Relaxed structures from a DFT study of interstitial O near the interface of amorphous Al2O3 on amorphous InGaZnO4

They can include metastable forms and reference structures, such as a clean host or a free molecule. Learned potentials proposed many of the starting structures, and made any amorphous part.

A periodic cell (Al104Ga40In40O317Zn40, charge +1, net moment 1 μB), relaxed in HSE06:
541
Lattice="11 11 0 -11 11 0 0 0 25.6374" pbc="T T T"
O -3.424 9.461 0.221
O 7.58 9.468 0.22
O 0.26 9.91 0.241
O 0.264 20.909 0.236
Ga -2.697 3.75 0.293
Ga -2.7 14.754 0.308
In 2.588 3.955 0.471
In 2.586 14.951 0.481
O -5.304 7.194 0.644
O 5.701 7.199 0.641
Zn -4.083 11.226 0.652
Zn 6.916 11.232 0.651
Zn -7.456 11.542 0.66
Zn 3.543 11.545 0.663
In -1.593 20.074 1.048
O -2.02 5.323 1.07
In -0.05 6.135 1.142
In -7.426 7.513 1.067
In 3.577 7.518 1.056
O 1.389 7.708 1.114
In -1.598 9.073 1.05
Ga -5.311 16.314 1.061
O -2.019 16.328 1.083
Ga 5.687 16.31 1.061
In -0.05 17.138 1.143
O 1.389 18.71 1.12
O -5.145 14.221 1.169
O 5.839 14.229 1.167
O 3.838 5.396 1.279
O 3.835 16.392 1.292
O -1.921 2.68 1.605
Zn -0.013 2.887 1.607
O -7.66 9.806 1.572
O 3.331 9.815 1.583
O -7.937 13.215 1.614
O 3.055 13.21 1.628
O -1.928 13.683 1.621
Zn -0.017 13.893 1.622
O 0.394 0.961 1.725
O 0.385 11.963 1.734
Zn -9.538 9.641 1.827
Zn 1.456 9.635 1.829
O 0.907 4.475 2.178
O 0.906 15.485 2.188
O -5.182 11.284 2.324
O 5.809 11.289 2.319
O -1.362 7.529 2.522
O -2.204 10.563 2.489
O 8.8 10.57 2.475
O -1.345 18.54 2.53
Ga -5.188 13.103 2.56
Ga 5.797 13.11 2.558
O -4.627 5.572 2.857
Zn -2.569 5.797 2.915
O -4.627 16.568 2.854
Zn -2.557 16.799 2.934
O -6.726 7.701 3.082
O 4.279 7.702 3.062
Ga -0.638 11.29 3.086
Ga 10.364 11.295 3.074
In -6.721 9.88 3.445
Ga -8.157 13.024 3.407
Ga 2.83 13.016 3.423
Zn -2.171 2.867 3.501
O 0.392 9.715 3.49
In 4.256 9.878 3.464
Zn -2.162 13.848 3.523
O 0.407 20.732 3.495
O 1.047 6.715 3.707
O 1.062 17.732 3.74
O -3.856 13.048 3.842
O 7.147 13.061 3.813
O -6.405 13.669 3.863
O 4.584 13.669 3.867
Ga 1.337 4.873 3.952
Ga -0.275 7.969 3.956
Zn -6.019 15.678 3.967
Zn 4.971 15.678 3.954
Ga 1.345 15.881 3.962
Ga -0.259 18.991 3.963
In -3.623 10.893 4.142
In 7.362 10.912 4.109
O -8.089 11.35 4.092
O 2.892 11.347 4.129
Zn 2.87 7.114 4.25
O -1.727 4.551 4.263
In -5.003 7.324 4.293
In 6.009 7.334 4.257
O -1.714 15.54 4.266
Zn 2.877 18.134 4.301
O 1.647 3.003 4.352
O -4.982 9.379 4.406
O 6.016 9.386 4.394
O 1.638 14.007 4.36
O -0.903 1.454 4.479
O -0.898 12.446 4.493
O 3.194 5.179 4.551
O 3.198 16.188 4.568
O -3.132 6.918 5.036
Zn -9.378 10.217 5.021
Zn 1.595 10.17 5.023
O -3.122 17.898 5.003
O 2.952 8.821 5.121
O -8.023 8.859 5.152
O -2.261 10.069 5.522
O 8.716 10.058 5.486
Ga -5.291 13.388 5.469
Ga 5.671 13.408 5.49
O -4.848 15.201 5.522
O 6.127 15.215 5.524
Zn 0.089 2.94 5.62
Zn 0.104 13.952 5.655
O -0.394 8.102 5.75
O -0.388 19.126 5.766
O 0.819 4.887 5.869
In -2.798 5.017 5.946
O -4.483 11.835 5.939
O 6.527 11.87 5.915
O 0.829 15.893 5.871
In -2.782 15.998 5.948
O -5.97 6.861 6.136
O 5.042 6.853 6.089
In 2.748 4.006 6.33
In 2.764 15.024 6.354
In -1.236 11.532 6.507
In 9.741 11.516 6.472
In -2.366 8.238 6.598
O -6.867 13.313 6.567
O 4.104 13.309 6.573
In -2.382 19.224 6.565
Zn 0.245 6.519 6.709
O -10.219 10.717 6.708
O 0.821 10.73 6.726
Zn 0.242 17.513 6.692
In 3.831 8.266 6.929
O -1.3 2.576 7.026
In -7.135 8.333 6.951
O -1.287 13.594 7.036
O 1.457 2.49 7.137
Zn 2.699 11.931 7.089
Zn -8.294 11.95 7.173
O 1.463 13.535 7.181
O 4.118 10.361 7.286
Zn -5.386 16.415 7.329
O -1.639 6.299 7.379
O -6.934 10.451 7.406
Zn 5.588 16.391 7.372
O -1.637 17.299 7.354
O 1.714 7.675 7.606
In 6.309 10.807 7.635
O 1.717 18.653 7.586
In -4.666 10.837 7.707
O -3.603 4.415 7.771
O -3.981 8.834 7.835
O 7.023 8.815 7.803
O -3.593 15.425 7.785
Ga 0.765 20.244 7.832
O 3.957 4.524 7.936
Ga 0.801 9.289 7.906
O 3.948 15.484 7.998
O 8.369 11.412 8.112
O -2.581 11.417 8.165
Ga -6.515 13.771 8.443
In 8.024 13.54 8.496
In -2.903 13.562 8.512
Ga 4.366 13.709 8.543
O -0.902 9.047 8.601
O -4.905 12.888 8.633
O 6.029 12.868 8.641
O -0.905 20.027 8.618
In 0.145 2.932 8.725
In 0.229 14.028 8.807
Zn -2.48 5.479 9.007
O -6.816 8.318 9.042
Zn -2.459 16.509 8.997
O 4.14 8.3 9.05
O 3.295 12.15 9.093
O 5.863 6.127 9.215
Ga 3.84 10.208 9.167
O -7.719 12.333 9.218
O -5.114 6.088 9.269
O -9.065 9.707 9.302
Ga -7.169 10.191 9.289
O 1.937 9.754 9.36
O -0.135 1.02 9.499
O -0.063 12.098 9.533
Zn 2.216 18.516 9.531
O -1.609 3.748 9.63
Zn 2.236 7.559 9.575
In -4.727 8.112 9.649
In 6.262 8.134 9.631
O -1.566 14.807 9.64
O -5.37 10.426 9.832
O 5.646 10.364 9.777
O 1.581 3.824 9.911
In 9.243 10.872 9.938
In -1.66 10.945 10.006
O 1.65 14.883 10.025
Ga -1.066 7.901 10.087
Zn 1.635 11.521 10.12
Ga -1.029 18.89 10.129
O -2.71 7.042 10.207
O -2.7 18.064 10.201
Ga 4.672 5.282 10.311
O 0.425 6.893 10.312
Zn -9.619 11.211 10.262
O -6.497 14.441 10.287
O 4.489 14.412 10.367
Ga 4.671 16.273 10.366
O 0.454 17.888 10.374
Zn 6.066 12.229 10.542
Zn -4.889 12.292 10.56
O -2.932 12.527 10.593
O 8.025 12.462 10.588
Ga -8.181 13.626 10.666
O 3.142 6.34 10.806
O 3.194 17.417 10.759
Ga 2.846 14.009 11.203
O -1.255 9.357 11.275
O -1.225 20.375 11.285
In 1.038 5.246 11.441
O -8.952 12.262 11.639
In 1.163 16.305 11.608
In -1.864 2.792 11.746
O 2.162 12.391 11.716
O -7.63 9.39 11.825
In -1.832 13.855 11.763
O 5.474 5.92 11.925
O -5.124 8.481 11.926
O 3.341 9.278 11.917
Zn -3.437 17.283 11.948
O -5.582 5.929 12.017
Zn -3.497 6.25 11.957
Ga -6.796 7.52 11.961
Ga 4.206 7.508 11.956
O 5.87 8.488 11.951
O -0.123 3.695 12.247
O 2.718 3.858 12.21
O 5.222 12.183 12.247
O -5.764 12.263 12.244
O -0.053 14.658 12.279
O -2.91 4.502 12.376
Zn 4.99 10.297 12.425
Zn -5.998 10.361 12.389
O -2.849 15.558 12.432
O 2.831 15.26 12.515
O -0.881 1.087 12.814
O -0.891 12.082 12.79
Ga 0.94 1.251 13.09
Ga -1.22 8.908 13.07
Ga 0.926 12.291 13.067
Ga -1.206 19.938 13.096
O -2.721 7.746 13.178
O -2.713 18.776 13.181
O 3.445 3.645 13.255
Ga -8.703 9.126 13.347
Ga 2.202 9.189 13.339
O 0.567 8.232 13.367
Zn 4.348 15.889 13.444
O 0.544 19.284 13.423
O 3.273 18.386 13.509
Zn 4.553 5.268 13.588
O 0.78 5.548 13.559
O 3.525 7.095 13.573
O 0.565 16.618 13.635
Ga -4.331 8.433 13.741
Ga 5.929 13.018 13.688
Ga -5.111 13.146 13.687
Ga 6.684 8.429 13.782
O -3.235 13.213 13.759
O 7.787 13.178 13.771
Al 0.072 4.002 14.042
Al -3.259 4.056 14.047
O -4.765 10.183 14.046
O -9.463 10.748 13.953
O 1.495 10.777 13.967
O 5.866 14.818 14
O 6.238 10.178 14.087
O -5.067 14.942 14.098
Al 0.071 14.996 14.07
Al -3.208 15.092 14.097
O 1.073 2.571 14.303
O 1.041 13.547 14.341
Al 0.704 6.917 14.586
O -1.491 9.92 14.552
O 9.488 9.926 14.593
Al 0.647 17.982 14.649
O -1.551 3.863 14.817
In -1.716 12.074 14.781
In 9.291 12.051 14.799
O -1.54 14.789 14.863
O -3.542 5.575 15.022
O 3.069 9.164 15.035
O -7.876 9.237 15.121
O -3.476 16.603 15.099
O -5.233 7.616 15.219
Al -7.351 7.512 15.332
O 5.785 7.611 15.261
O 4.142 16.709 15.341
Al 3.693 7.48 15.376
O 5.324 12.448 15.379
O -5.676 12.484 15.366
O -0.781 7.189 15.484
O 4.194 5.697 15.577
Al -4.826 10.946 15.639
O -0.785 18.233 15.626
O 2.001 6.75 15.715
Al -9.037 10.434 15.695
Al 1.97 10.412 15.709
Al 6.185 10.93 15.686
O 1.984 17.769 15.729
Al -5.163 5.708 15.838
O 3.094 14.413 15.847
O 3.087 3.407 15.915
Al -5.095 16.658 15.939
Al -2.334 6.463 16.008
Al -1.132 8.929 15.975
Al 1.415 2.537 16.082
O 0.674 4.281 16.077
Al 2.479 5.051 16.145
Al 1.432 13.522 16.089
O 0.685 15.268 16.104
Al 2.464 16.054 16.098
Al -2.335 17.5 16.138
Al -1.149 19.973 16.051
O -3.178 11.306 16.195
O 7.825 11.311 16.228
O -8.764 12.008 16.328
O 2.272 11.998 16.312
O -0.465 1.894 16.399
O -2.752 8.216 16.358
O 8.226 8.264 16.413
O 0.467 9.623 16.386
Al 4.615 13.766 16.42
O 0.47 20.666 16.397
O -0.439 12.861 16.455
Al -6.38 13.764 16.455
Al -1.161 3.586 16.648
Al -1.138 14.56 16.678
O -5.447 9.756 16.779
O 5.531 9.754 16.81
O 5.764 15.108 16.771
Al -4.441 8.232 16.919
O -5.188 15.063 16.861
Al 6.542 8.236 16.956
O -2.06 5.149 17.18
O 8.09 13.808 17.224
O -2.045 16.117 17.24
O -7.038 7.666 17.288
O 3.955 7.686 17.32
O -2.865 13.765 17.257
O -4.338 6.402 17.361
O -4.299 17.414 17.41
Al -3.698 4.323 17.612
O 2.725 10.137 17.644
O -8.263 10.162 17.691
Al -3.654 15.249 17.69
Al -6.792 9.313 17.833
Al -3.078 12.111 17.77
Al 7.912 12.159 17.779
O 2.504 5.23 17.904
Al 4.201 9.319 17.877
O -6.697 12.911 17.946
O 4.313 12.934 17.931
O 2.533 16.22 17.865
O 1.529 2.589 18.076
Al 0.972 9.563 18.108
Al 2.647 12.056 18.146
O 1.56 13.578 18.063
Al 0.99 20.584 18.109
Al -8.367 12.058 18.158
Al 2.747 17.882 18.344
Al 2.752 6.886 18.375
O -0.683 3.515 18.494
O -0.648 14.505 18.512
O 1.386 7.939 18.599
O -0.783 9.084 18.627
Al -0.091 12.78 18.643
Al 1.168 15.304 18.643
O 1.388 18.948 18.576
O -0.786 20.099 18.606
Al -0.1 1.804 18.68
Al 1.146 4.312 18.667
O -4.237 8.508 18.7
O 6.749 8.511 18.739
O -4.497 11.529 18.651
O 6.502 11.541 18.656
O -1.649 11.787 18.745
O 9.344 11.818 18.747
O -10.115 11.217 18.843
O 0.902 11.201 18.831
O 0.108 5.746 18.918
O 0.138 16.749 18.912
Al -3.789 6.791 19.136
Al -1.547 5.047 19.229
Al -1.514 16.048 19.231
Al -3.773 17.798 19.172
O -3.523 4.736 19.322
Al -0.305 7.434 19.312
O -2.037 17.832 19.338
Al -0.286 18.441 19.297
O -2.058 6.829 19.35
O -3.502 15.724 19.374
Al -5.873 12.499 19.483
Al 5.129 12.51 19.474
O -6.439 9.344 19.622
O 4.557 9.353 19.647
Al -1.513 10.297 19.677
Al 9.492 10.315 19.668
Al -4.61 9.964 19.792
Al 6.392 9.979 19.81
O -7.662 11.882 19.901
O 3.361 11.867 19.873
O 3.494 6.738 19.971
O 3.474 17.74 19.951
O -5.039 6.389 20.338
O 1.892 15.243 20.349
O 1.885 4.252 20.364
O 5.979 6.39 20.371
O 0.468 12.913 20.445
O 0.457 1.925 20.464
O -3.004 10.18 20.516
O 8.005 10.194 20.519
O -5.007 13.797 20.461
O 5.991 13.808 20.454
Al -6.144 7.764 20.737
Al -10.013 11.205 20.729
Al 0.976 11.2 20.728
Al 4.869 7.766 20.759
Al -4.829 15.62 20.802
Al 6.161 15.628 20.782
O -8.934 9.755 20.852
O 2.064 9.76 20.86
Al -7.241 10.459 20.946
O -5.426 11.346 20.881
O 5.58 11.361 20.89
O -1.223 4.698 20.955
O 0.108 7.469 21.035
Al 3.757 10.463 20.957
O -1.21 15.706 20.958
O 0.115 18.475 21.023
Al 2.966 5.477 21.076
O -0.557 10.388 21.104
Al 2.961 16.476 21.06
O -0.55 21.391 21.097
O -4.79 8.779 21.446
Al 1.314 3.004 21.491
O 6.217 8.795 21.463
Al 1.308 14.001 21.477
O 4.392 4.571 21.647
O 4.387 15.576 21.638
Al 0.07 5.772 21.825
Al 1.665 8.175 21.785
Al -4.391 12.656 21.817
Al 6.604 12.671 21.814
Al 0.073 16.779 21.822
Al 1.669 19.173 21.778
O -7.375 8.256 22.001
O 3.627 8.268 22.008
Al -3.405 9.615 22.137
Al 7.606 9.63 22.142
O 1.843 6.291 22.164
O 8.264 13.348 22.246
O 1.842 17.284 22.158
O -3.811 4.858 22.3
O -2.73 13.344 22.252
O -3.803 15.853 22.317
Al -2.13 4.198 22.395
Al -2.12 15.199 22.398
O -9.993 11.475 22.538
O 1.001 11.478 22.539
O -8.298 13.455 22.509
O 2.701 13.455 22.497
O 0.459 3.989 22.643
O 0.456 14.978 22.642
O -7.131 10.932 22.754
O 3.868 10.942 22.758
Al -0.39 10.248 22.882
Al -6.841 14.358 22.913
Al 4.151 14.367 22.909
Al -0.384 21.246 22.876
O -1.939 9.075 22.991
O 9.069 9.078 22.99
O -4.005 11.103 23.004
O 7.006 11.116 23.015
O -1.207 5.932 23.098
O -5.382 13.383 23.128
O 5.612 13.393 23.125
O -1.2 16.937 23.098
O 0.768 8.867 23.282
Al -8.524 11.851 23.307
Al 2.469 11.858 23.308
O 0.772 19.862 23.279
O -5.961 6.459 23.601
O 5.046 6.471 23.598
Al -6.849 7.921 23.63
Al 4.155 7.932 23.634
Al -4.418 5.762 23.705
Al -5.645 10.839 23.723
Al 5.357 10.85 23.724
Al -4.413 16.766 23.713
Al -1.714 7.46 23.757
Al -1.709 18.464 23.758
Al -2.294 12.728 23.869
Al 8.693 12.714 23.86
O -1.686 3.538 24.195
O -3.413 7.162 24.187
O -5.63 9.134 24.238
O 5.371 9.145 24.243
O -1.006 11.533 24.186
O 9.993 11.53 24.178
O -1.683 14.543 24.204
O -3.407 18.168 24.188
Al 0.097 3.928 24.327
Al 0.103 14.928 24.329
O -6.924 14.478 24.677
O 4.065 14.481 24.674
O 2.835 8.059 24.762
O 2.835 19.05 24.763
Al 1.043 8.4 25.012
O -8.861 11.527 24.961
O 2.136 11.532 24.963
Al -5.279 13.64 25.019
Al 5.716 13.651 25.016
Al 1.048 19.398 25.011
O -4.307 4.613 25.096
O -4.302 15.622 25.107
O 1.001 5.125 25.22
O -0.731 7.664 25.225
Al -4.444 8.215 25.183
Al 6.561 8.223 25.183
O -5.802 11.809 25.217
O 5.194 11.818 25.218
O -3.493 12.958 25.176
O 7.502 12.96 25.174
O 1.004 16.126 25.223
O -0.728 18.663 25.226
O 0.573 2.565 25.328
O 0.57 13.568 25.341
Al 0.434 0.739 25.49
Al 0.432 11.742 25.5
